Relaxed structures from a DFT study of these cases:
- Al on In's site with added H near the interface of amorphous HfO2 on amorphous In3GaZn2O8
- Al on In's site near the interface of amorphous HfO2 on amorphous In3GaZn2O8

They can include metastable forms and reference structures, such as a clean host or a free molecule. Learned potentials proposed many of the starting structures, and made any amorphous part.

A periodic cell (AlGa10Hf40In29O160Zn20, charge -1, net moment 1 μB), relaxed in r2SCAN:
260
Lattice="11 0 0 0 11 0 0 0 26.6804" pbc="T T T"
O 4.34 5.714 0.334
In 1.725 9.244 0.288
O 5.055 10.992 0.518
Ga 0.842 4.076 0.748
O 3.48 8.244 0.729
O 10.501 5.374 0.913
In 9.623 1.827 0.967
Zn 5.048 1.869 1.071
O 0.418 7.754 1.129
O 6.992 5.301 1.448
Zn 6.908 7.402 1.447
O 7.425 9.628 1.472
O 8.861 7.327 1.595
In 9.615 9.377 1.822
O 0.553 2.608 1.903
O 0.7 10.184 1.925
O 1.939 5.022 2.018
In 4.845 9.499 1.978
In 1.842 0.946 2.064
In 3.662 6.482 2.118
Zn 7.225 0.413 2.236
O 3.547 2.164 2.384
In 8.877 5.26 2.351
Ga 0.741 6.442 2.425
O 9.228 0.396 2.498
O 6.391 2.258 2.526
Zn 5.926 4.109 2.481
O 9.109 3.192 2.783
O 5.38 7.598 2.776
O 3.129 10.405 2.973
Zn 3.039 3.772 3.348
O 2.128 7.328 3.307
O 4.596 5.011 3.496
O 5.815 10.706 3.518
O 10.531 5.861 3.686
Zn 4.302 0.887 3.779
In 1.545 9.234 3.766
O 10.265 9.071 3.922
Zn 7.72 2.399 3.99
In 10.966 3.429 3.959
O 0.692 1.283 4.212
O 7.924 5.611 4.277
In 9.961 0.124 4.552
In 5.755 6.573 4.691
In 9.241 7.369 4.713
O 1.856 3.821 4.859
O 7.267 8.091 4.911
O 8.027 0.705 5.005
In 6.661 9.969 5.324
O 3.531 1.478 5.39
O 7.054 3.1 5.704
O 9.845 3.578 5.699
O 3.825 6.86 5.782
O 1.837 9.162 5.822
Ga 8.095 4.631 5.886
In 1.543 1.493 6.155
In 2.508 5.223 6.285
O 4.715 9.808 6.264
O 6.356 5.524 6.393
O 10.745 0.094 6.541
Ga 3.412 8.484 6.536
O 9.892 7.899 6.613
Ga 4.25 0.533 6.799
Zn 5.479 3.634 6.9
In 7.644 1.463 7.043
Zn 0.308 9.182 7.025
O 7.458 10.379 7.228
O 0.704 5.144 7.319
O 5.563 1.634 7.411
Al 10.41 3.816 7.448
O 8.939 5.154 7.487
O 3.798 4.282 7.565
O 2.704 0.58 7.791
O 0.734 2.472 7.872
O 9.156 2.489 8.048
Ga 9.126 6.942 7.957
Zn 6.239 6.122 8.175
O 3.086 8.328 8.35
In 10.374 0.617 8.556
O 7.519 7.507 8.748
O 6.341 4.144 8.833
O 0.59 9.779 8.912
Zn 0.839 5.652 9.139
In 7.075 9.656 9.095
Zn 2.051 2.185 9.347
O 10.369 7.016 9.314
Zn 5.464 1.368 9.425
In 2.736 10.152 9.357
O 7.358 1.309 9.595
O 4.973 10.463 9.575
In 8.108 3.496 9.703
In 4.351 4.454 9.65
O 9.108 10.06 9.713
O 10.217 4.373 9.797
O 5.143 6.475 9.797
O 3.983 2.45 9.884
O 2.497 5.496 10.101
In 3.299 7.43 10.253
Ga 10.59 8.784 10.268
O 10.45 1.282 10.491
O 2.266 0.605 10.708
Ga 9.753 6.002 10.908
O 1.217 7.776 10.864
In 6.884 7.08 11.026
O 6.623 9.132 11.123
In 8.534 0.636 11.195
O 1.674 3.057 11.211
O 7.985 5.302 11.153
O 9.11 7.727 11.363
O 3.465 9.127 11.477
Ga 5.081 10.091 11.549
In 10.635 3.101 11.621
O 8.526 2.768 11.713
Zn 0.747 0.411 11.835
In 3.558 1.95 11.929
O 4.083 4.148 12.045
In 2.07 4.883 12.148
O 10.857 9.709 12.065
O 5.412 0.882 12.197
O 10.858 5.277 12.24
O 5.471 6.796 12.601
In 1.407 8.369 12.833
Zn 8.096 4.24 12.92
O 8.07 10.779 12.992
O 10.809 1.534 13.148
In 9.16 8.87 13.116
Ga 5.044 5.153 13.23
O 2.282 6.493 13.491
O 2.604 1.008 13.565
O 5.167 9.857 13.644
O 6.417 4.067 13.759
O 10.705 7.586 13.946
O 1.231 3.919 13.966
Zn 5.865 8.056 14.011
Hf 6.355 0.412 14.187
O 7.747 7.91 14.204
O 9.244 4.685 14.416
Hf 0.082 5.678 14.417
Zn 3.381 10.396 14.37
Zn 9.765 0.747 14.671
Hf 1.179 2.049 14.693
O 2.272 8.786 14.74
O 4.357 5.304 14.981
O 5.218 1.934 15.068
O 8.071 0.419 15.389
Hf 3.139 6.955 15.402
O 0.469 10.952 15.378
Zn 8.35 6.758 15.553
O 10.414 2.438 15.668
Hf 5.852 3.905 15.738
O 4.892 7.98 15.698
O 1.541 5.841 15.984
O 2.463 2.408 16.229
O 5.838 10.761 16.164
O 10.046 5.996 16.291
O 3.1 10.765 16.316
O 7.516 2.811 16.358
Hf 9.267 3.915 16.411
O 7.006 5.452 16.35
Hf 1.357 9.754 16.663
Hf 4.356 1.238 16.836
O 7.639 7.928 17.088
Hf 5.818 8.943 17.206
Hf 7.801 0.928 17.312
O 4.706 3.405 17.321
O 2.515 7.845 17.343
O 10.81 8.314 17.399
O 0.114 4.099 17.622
Hf 0.651 6.45 17.726
O 9.492 10.686 17.659
Hf 1.994 3.327 17.918
O 8.624 4.646 18.22
O 5.953 1.283 18.309
O 9.224 2.06 18.293
Hf 7.092 6.03 18.331
Hf 9.039 8.817 18.345
O 5.302 7.389 18.431
O 4.5 9.902 18.539
O 7.235 10.042 18.525
O 1.291 10.675 18.481
O 3.365 1.909 18.676
O 2.189 5.164 18.77
O 0.889 2.129 19.136
Hf 10.48 0.557 19.247
O 5.978 4.83 19.332
Hf 3.588 8.145 19.345
Hf 5.244 3.013 19.431
Hf 10.036 3.664 19.446
O 10.672 5.857 19.534
O 8.353 7.184 19.502
O 1.459 7.7 19.746
O 10.005 9.489 20.014
Hf 5.915 10.71 20.044
Hf 2.507 0.667 20.075
O 6.82 2.44 20.511
O 4.518 1.036 20.724
O 9.826 1.929 20.736
O 8.706 4.494 20.744
Hf 1.521 5.765 20.671
O 3.615 6.603 20.675
O 2.724 9.691 20.724
O 5.114 9.057 20.933
O 0.65 0.172 21.015
O 4.286 3.692 21.133
O 0.481 3.982 21.058
Hf 9.291 6.338 21.156
Hf 0.707 9.068 21.201
O 7.355 10.674 21.391
O 2.304 1.918 21.71
O 0.096 6.973 21.907
Hf 7.487 3.471 22.008
Hf 0.327 2.131 22.094
O 8.032 7.613 22.103
Hf 4.4 5.491 22.21
O 6.412 5.195 22.388
Hf 4.149 2.142 22.647
O 2.263 5.628 22.556
Hf 3.918 9.122 22.585
Hf 8.213 9.529 22.671
O 1.968 8.554 22.822
O 10.226 9.4 22.807
O 4.186 0.024 23.115
O 8.853 5.359 23.097
O 6.185 2.348 23.262
O 8.888 2.602 23.298
O 4.816 7.354 23.28
O 4.038 4.047 23.617
O 0.61 0.661 23.741
O 0.439 3.237 23.821
Hf 7.256 6.583 23.812
Hf 1.352 6.865 23.842
O 7.274 8.646 24.267
O 8.614 10.915 24.271
O 3.219 1.835 24.561
Hf 9.731 4.188 24.552
Hf 7.513 1.701 24.702
Hf 10.509 10.238 24.709
O 6.13 0.176 24.93
O 10.93 5.898 24.911
O 3.758 9.183 24.856
O 5.757 5.772 25.006
O 2.805 6.293 25.059
O 0.59 8.493 25.25
Hf 4.119 0.106 25.265
Hf 1.178 1.876 25.291
O 8.051 3.503 25.514
O 8.398 6.266 25.504
Hf 3.874 4.291 25.59
Hf 4.487 7.366 25.6
Hf 7.283 9.872 26.079
O 10.834 0.554 26.216
O 10.604 3.109 26.197
O 9.291 9.133 26.222
O 5.314 3.117 26.324
O 2.172 3.509 26.282
Zn 6.769 4.687 26.323
Hf 10.032 7.101 26.365
O 2.376 0.296 26.501
O 6.052 8.265 26.553
O 7.916 0.952 26.665

A periodic cell (AlGa10Hf40In29O160Zn20), relaxed in r2SCAN:
260
Lattice="11 0 0 0 11 0 0 0 26.6804" pbc="T T T"
O 7.916 0.98 0.006
In 1.724 9.248 0.274
O 4.329 5.746 0.352
O 5.085 0.041 0.504
O 3.487 8.28 0.698
Ga 0.832 4.114 0.778
O 10.457 5.385 0.929
In 9.629 1.864 0.969
Zn 5.056 1.905 1.077
O 0.431 7.735 1.097
O 6.988 5.37 1.426
Zn 6.913 7.451 1.441
O 7.427 9.68 1.489
O 8.865 7.382 1.66
In 9.601 9.452 1.825
O 0.662 10.186 1.841
In 4.861 9.547 1.943
In 1.838 0.937 2.031
O 0.573 2.651 2.015
O 1.903 5.098 2.037
In 3.614 6.573 2.099
Zn 7.207 0.484 2.206
In 8.848 5.308 2.338
O 3.551 2.171 2.367
Zn 5.902 4.175 2.416
O 9.215 0.495 2.528
O 6.43 2.349 2.511
Ga 0.737 6.539 2.467
O 5.359 7.66 2.759
O 9.132 3.286 2.876
O 3.153 10.407 2.89
Zn 3.091 3.811 3.253
O 2.099 7.48 3.296
O 4.6 5.087 3.458
O 5.798 10.788 3.508
O 10.525 5.885 3.719
Zn 4.213 0.88 3.803
In 1.498 9.423 3.814
In 0.025 3.683 3.907
O 10.181 9.135 3.919
Zn 7.719 2.435 4.003
O 0.965 0.646 4.171
O 7.889 5.675 4.278
In 9.949 0.235 4.578
O 1.936 3.927 4.75
In 5.654 6.671 4.652
In 9.18 7.447 4.686
O 7.199 8.125 4.924
O 7.995 0.737 5.03
In 6.617 10.019 5.3
O 3.474 1.539 5.413
O 10.504 2.798 5.67
O 7.111 3.134 5.748
O 3.775 6.868 5.761
Ga 7.794 4.812 5.916
O 1.785 9.095 5.851
In 1.429 1.451 6.127
O 4.658 9.811 6.189
In 2.552 5.193 6.277
O 6.192 5.61 6.394
Ga 3.368 8.485 6.537
O 10.674 0.032 6.581
O 9.88 7.849 6.588
Ga 4.192 0.525 6.774
Zn 5.446 3.54 6.962
Zn 0.267 9.149 7.038
In 7.662 1.421 7.09
O 9.093 5.059 7.176
O 7.414 10.339 7.218
Al 10.508 3.598 7.319
O 0.743 4.976 7.282
O 5.56 1.581 7.376
O 3.817 4.288 7.6
O 2.675 0.489 7.772
Ga 9.189 6.813 7.906
O 0.772 2.346 7.994
O 9.18 2.476 8.016
Zn 6.161 6.129 8.21
O 3.129 8.286 8.355
In 10.413 0.571 8.598
O 7.574 7.387 8.699
O 6.38 4.144 8.796
O 0.594 9.715 8.932
Zn 0.81 5.465 9.122
In 7.103 9.534 9.063
O 10.402 6.916 9.276
Zn 5.476 1.293 9.418
Zn 2.077 2.127 9.401
In 2.756 10.107 9.366
O 7.377 1.333 9.559
O 5.012 10.406 9.558
In 8.127 3.454 9.716
In 4.365 4.411 9.695
O 9.096 10.026 9.698
O 10.178 4.334 9.841
O 5.13 6.434 9.84
O 4.014 2.402 9.885
O 2.478 5.427 10.09
In 3.253 7.37 10.254
Ga 10.595 8.722 10.271
O 10.431 1.24 10.527
O 2.282 0.557 10.726
Ga 9.761 5.961 10.917
O 1.203 7.72 10.886
In 6.876 7.019 11.084
O 6.636 9.062 11.092
In 8.509 0.595 11.187
O 1.675 3.007 11.243
O 7.982 5.268 11.18
O 9.144 7.698 11.327
O 3.475 9.086 11.435
Ga 5.099 10.034 11.538
O 8.512 2.724 11.732
In 10.629 3.056 11.669
Zn 0.754 0.377 11.858
In 3.576 1.907 11.946
O 4.09 4.116 12.037
O 10.859 9.675 12.062
O 5.431 0.837 12.167
In 2.065 4.843 12.162
O 10.86 5.237 12.253
O 5.427 6.776 12.615
In 1.396 8.334 12.849
Zn 8.099 4.198 12.945
O 8.046 10.72 12.974
In 9.161 8.835 13.104
O 10.816 1.496 13.173
Ga 5.028 5.127 13.245
O 2.28 6.459 13.495
O 2.618 0.977 13.575
O 5.173 9.826 13.628
O 6.41 4.051 13.761
O 10.695 7.554 13.947
O 1.235 3.886 13.979
Zn 5.863 8.027 14.03
O 7.744 7.81 14.133
Hf 6.359 0.387 14.188
O 9.258 4.638 14.427
Hf 0.086 5.647 14.428
Zn 3.393 10.363 14.382
Zn 9.784 0.722 14.71
Hf 1.196 2.017 14.714
O 2.278 8.759 14.735
O 4.351 5.279 14.992
O 5.224 1.915 15.064
O 8.075 0.4 15.38
Hf 3.14 6.935 15.411
O 0.486 10.928 15.388
Zn 8.35 6.741 15.556
O 10.436 2.412 15.697
Hf 5.861 3.89 15.746
O 4.893 7.963 15.709
O 1.544 5.821 15.993
O 2.479 2.395 16.239
O 5.841 10.743 16.157
O 10.046 5.979 16.292
O 3.108 10.747 16.319
O 7.526 2.795 16.357
Hf 9.279 3.893 16.428
O 7.003 5.443 16.357
Hf 1.368 9.739 16.687
Hf 4.359 1.226 16.84
O 7.649 7.931 17.073
Hf 5.822 8.936 17.214
Hf 7.808 0.92 17.313
O 4.719 3.394 17.326
O 2.515 7.837 17.346
O 10.813 8.305 17.404
O 0.117 4.098 17.637
Hf 0.65 6.44 17.73
O 9.499 10.687 17.662
Hf 1.998 3.325 17.924
O 8.626 4.641 18.229
O 5.962 1.277 18.311
O 9.226 2.06 18.3
Hf 7.094 6.024 18.336
Hf 9.043 8.817 18.347
O 5.309 7.388 18.442
O 4.506 9.904 18.541
O 7.24 10.038 18.526
O 1.295 10.675 18.493
O 3.37 1.909 18.682
O 2.192 5.161 18.779
O 0.895 2.132 19.149
Hf 10.482 0.56 19.256
O 5.984 4.827 19.34
Hf 5.248 3.01 19.436
Hf 3.596 8.15 19.357
Hf 10.037 3.669 19.461
O 10.677 5.864 19.543
O 8.353 7.187 19.503
O 1.468 7.709 19.757
O 10.01 9.493 20.018
Hf 5.919 10.718 20.046
Hf 2.51 0.679 20.088
O 6.826 2.442 20.517
O 4.525 1.048 20.73
O 9.83 1.937 20.748
Hf 1.526 5.774 20.677
O 3.621 6.605 20.679
O 2.728 9.703 20.733
O 8.713 4.509 20.76
O 5.115 9.067 20.938
O 0.653 0.185 21.027
O 4.3 3.704 21.145
O 0.482 3.991 21.074
Hf 9.295 6.356 21.16
Hf 0.711 9.08 21.206
O 7.359 10.687 21.394
O 2.308 1.936 21.721
O 0.099 6.989 21.916
Hf 7.484 3.485 22.007
Hf 0.331 2.146 22.104
O 8.038 7.633 22.109
Hf 4.406 5.508 22.219
O 6.421 5.216 22.396
O 2.266 5.643 22.564
Hf 3.919 9.146 22.59
Hf 4.152 2.168 22.653
Hf 8.216 9.549 22.678
O 1.972 8.569 22.831
O 10.228 9.427 22.817
O 4.183 0.053 23.121
O 8.864 5.385 23.117
O 6.189 2.377 23.28
O 8.885 2.63 23.31
O 4.817 7.376 23.285
O 4.041 4.073 23.632
O 0.628 0.68 23.755
O 0.434 3.253 23.847
Hf 7.261 6.605 23.813
Hf 1.351 6.883 23.842
O 7.278 8.665 24.28
O 8.615 10.938 24.286
O 3.229 1.872 24.58
Hf 9.733 4.216 24.565
Hf 7.52 1.728 24.706
Hf 10.514 10.268 24.712
O 6.139 0.202 24.922
O 10.934 5.921 24.932
O 3.765 9.21 24.852
O 5.758 5.804 25.015
O 2.808 6.317 25.066
O 0.582 8.518 25.245
Hf 4.125 0.134 25.261
Hf 1.191 1.904 25.302
O 8.39 6.283 25.523
O 8.08 3.511 25.554
Hf 3.867 4.321 25.606
Hf 4.49 7.393 25.592
Hf 7.286 9.905 26.077
O 10.829 0.601 26.22
O 10.63 3.138 26.246
O 9.291 9.159 26.243
O 2.181 3.526 26.336
Zn 6.789 4.723 26.304
O 5.325 3.173 26.353
Hf 10.032 7.125 26.373
O 2.382 0.319 26.503
O 6.045 8.314 26.571

A periodic cell (AlGa10Hf40In29O160Zn20), relaxed in r2SCAN:
260
Lattice="11 0 0 0 11 0 0 0 26.6804" pbc="T T T"
O 4.338 5.78 0.328
In 1.701 9.276 0.278
O 5.057 0.033 0.517
Ga 0.813 4.122 0.724
O 3.471 8.308 0.707
O 10.454 5.399 0.923
In 9.62 1.845 0.951
Zn 5.02 1.887 1.109
O 0.41 7.763 1.113
O 7.019 5.356 1.421
Zn 6.896 7.448 1.448
O 7.38 9.691 1.493
O 8.848 7.378 1.655
In 9.574 9.432 1.813
O 0.526 2.672 1.902
O 0.65 10.208 1.888
O 1.921 5.077 1.976
In 4.817 9.564 1.982
In 1.786 0.981 2.086
In 3.623 6.562 2.084
Zn 7.177 0.459 2.284
O 3.533 2.157 2.426
Zn 5.905 4.152 2.369
In 8.863 5.282 2.377
Ga 0.717 6.474 2.428
O 9.185 0.457 2.493
O 6.428 2.324 2.515
O 5.345 7.667 2.754
O 9.128 3.248 2.927
O 3.08 10.422 2.952
Zn 3.08 3.847 3.242
O 2.094 7.388 3.279
O 4.623 5.076 3.419
O 5.724 10.79 3.569
O 10.516 5.883 3.707
In 1.48 9.29 3.744
Zn 4.132 0.875 3.897
O 10.206 9.134 3.909
Zn 7.676 2.448 4.035
In 0.019 3.498 3.966
O 0.734 1.184 4.108
O 7.897 5.648 4.308
In 9.926 0.205 4.531
In 5.667 6.649 4.652
In 9.185 7.428 4.674
O 1.956 3.912 4.759
O 7.207 8.138 4.855
O 7.977 0.725 5.012
In 6.565 9.994 5.345
O 3.329 1.403 5.525
O 3.757 6.837 5.703
O 7.119 3.138 5.792
O 1.77 9.137 5.772
O 10.595 3.15 5.94
Ga 7.843 4.806 5.971
In 1.321 1.694 6.142
In 2.511 5.199 6.297
O 4.628 9.71 6.294
O 6.234 5.636 6.405
O 10.703 0.132 6.507
Ga 3.288 8.409 6.538
O 9.883 7.911 6.557
Ga 4.071 0.4 6.883
Zn 5.443 3.475 6.95
Zn 0.263 9.238 6.965
In 7.653 1.389 7.089
O 7.443 10.3 7.212
O 5.518 1.484 7.316
O 9.096 5.136 7.26
O 3.815 4.232 7.552
O 0.889 5.24 7.567
Al 10.587 3.844 7.701
Ga 9.235 6.887 7.9
O 2.666 0.315 8.007
O 9.161 2.422 8.048
O 0.816 2.392 8.108
Zn 6.21 6.112 8.22
O 2.808 8.008 8.284
In 10.419 0.645 8.55
O 7.615 7.399 8.724
O 6.34 4.106 8.761
Zn 1.449 6.59 8.943
O 0.464 9.751 8.862
In 7.066 9.515 9.067
Zn 5.416 1.202 9.349
O 10.465 7.001 9.266
Zn 2.19 1.883 9.365
In 2.596 9.746 9.53
O 7.312 1.28 9.567
O 10.101 4.241 9.649
In 4.315 4.412 9.621
O 5.051 10.29 9.582
In 8.051 3.39 9.697
O 9.026 10.009 9.728
O 4.048 2.381 9.893
O 5.261 6.413 9.88
O 2.639 5.608 10.246
Ga 10.5 8.786 10.241
O 10.428 1.151 10.526
Ga 9.848 5.869 10.734
O 1.362 8.021 10.72
O 2.331 0.403 10.785
O 8.055 5.209 11.134
In 7.029 6.993 11.053
In 3.715 7.179 11.123
In 8.48 0.558 11.178
O 1.697 2.918 11.221
O 6.697 9.024 11.181
O 9.197 7.615 11.309
In 10.634 3.005 11.507
Ga 5.198 10.076 11.548
O 3.583 9.141 11.604
O 8.52 2.675 11.707
Zn 0.763 0.363 11.862
In 3.596 1.864 11.933
O 4.094 4.052 12.062
In 2.05 4.747 12.132
O 10.878 5.179 12.145
O 10.796 9.675 12.072
O 5.489 0.849 12.197
O 5.394 6.744 12.55
In 1.333 8.339 12.795
Zn 8.09 4.154 12.889
O 8.077 10.711 13.006
O 10.844 1.52 13.147
In 9.116 8.79 13.062
O 2.585 6.573 13.186
Ga 5.005 5.078 13.254
O 2.655 0.99 13.598
O 5.238 9.838 13.684
O 6.429 4.082 13.782
O 10.701 7.478 13.855
O 1.254 3.929 13.98
O 7.731 7.666 14.036
Zn 5.877 8.024 13.994
Hf 6.385 0.411 14.206
Zn 3.406 10.344 14.336
O 9.214 4.568 14.405
Hf 10.982 5.574 14.373
Zn 9.796 0.72 14.654
Hf 1.204 2.022 14.685
O 2.252 8.756 14.672
O 4.326 5.277 14.986
O 5.216 1.922 15.078
Hf 3.147 6.975 15.343
O 8.102 0.42 15.384
O 0.498 10.933 15.371
Zn 8.3 6.71 15.557
O 10.453 2.415 15.673
O 4.904 7.965 15.678
Hf 5.837 3.887 15.759
O 1.493 5.913 15.835
O 2.477 2.375 16.233
O 10.008 5.946 16.248
O 5.881 10.769 16.185
O 3.134 10.711 16.29
O 7.5 2.794 16.365
Hf 9.271 3.853 16.43
O 6.955 5.452 16.372
Hf 1.378 9.739 16.668
Hf 4.354 1.208 16.842
O 7.654 7.949 17.032
Hf 5.823 8.939 17.202
Hf 7.8 0.91 17.31
O 4.685 3.402 17.338
O 2.517 7.825 17.289
O 10.812 8.291 17.37
O 0.145 4.114 17.597
Hf 0.657 6.422 17.658
O 9.493 10.687 17.658
Hf 2.025 3.318 17.913
O 9.248 2.081 18.248
O 8.63 4.648 18.213
O 5.957 1.277 18.318
Hf 7.082 6.022 18.34
Hf 9.052 8.81 18.329
O 5.319 7.394 18.431
O 4.503 9.907 18.525
O 7.238 10.025 18.523
O 1.299 10.676 18.471
O 3.373 1.889 18.676
O 2.195 5.186 18.72
O 0.903 2.138 19.126
Hf 10.492 0.569 19.23
O 5.985 4.822 19.344
Hf 5.246 3.003 19.44
Hf 10.052 3.684 19.436
Hf 3.607 8.155 19.361
O 10.685 5.882 19.504
O 8.348 7.194 19.483
O 1.492 7.727 19.741
O 10.018 9.488 19.997
Hf 5.914 10.713 20.035
Hf 2.51 0.68 20.089
O 6.835 2.449 20.505
Hf 1.531 5.788 20.641
O 4.527 1.049 20.728
O 9.834 1.949 20.708
O 8.725 4.514 20.74
O 3.629 6.589 20.655
O 2.728 9.713 20.732
O 5.1 9.057 20.918
O 0.645 0.189 21.008
O 0.494 4 21.038
O 4.292 3.701 21.139
Hf 9.297 6.364 21.139
Hf 0.71 9.082 21.193
O 7.349 10.686 21.384
O 2.304 1.934 21.715
O 0.102 6.993 21.885
Hf 7.487 3.497 21.992
Hf 0.322 2.154 22.084
O 8.033 7.634 22.087
Hf 4.4 5.507 22.216
O 6.415 5.22 22.38
O 2.259 5.652 22.54
Hf 3.912 9.15 22.589
Hf 4.151 2.164 22.652
Hf 8.214 9.546 22.662
O 1.967 8.573 22.825
O 10.228 9.419 22.801
O 4.185 0.053 23.117
O 8.861 5.396 23.09
O 6.19 2.374 23.256
O 8.901 2.626 23.27
O 4.812 7.381 23.27
O 4.04 4.069 23.628
O 0.609 0.685 23.738
O 0.44 3.263 23.814
Hf 7.254 6.613 23.799
Hf 1.347 6.881 23.83
O 7.27 8.675 24.26
O 8.614 10.936 24.258
Hf 9.73 4.216 24.532
O 3.22 1.862 24.57
Hf 7.529 1.72 24.676
Hf 10.506 10.265 24.698
O 3.754 9.214 24.843
O 6.126 0.214 24.929
O 10.928 5.923 24.923
O 5.751 5.805 24.995
O 2.805 6.323 25.05
O 0.569 8.518 25.245
Hf 4.112 0.135 25.266
Hf 1.18 1.903 25.286
O 8.04 3.53 25.48
O 8.385 6.3 25.503
Hf 3.862 4.34 25.6
Hf 4.49 7.407 25.587
Hf 7.269 9.913 26.08
O 10.829 0.586 26.21
O 10.587 3.138 26.191
O 9.273 9.167 26.241
O 2.157 3.547 26.276
Zn 6.786 4.735 26.294
O 5.284 3.203 26.422
Hf 10.02 7.129 26.367
O 2.368 0.325 26.501
O 6.052 8.301 26.549
O 7.923 0.989 26.643
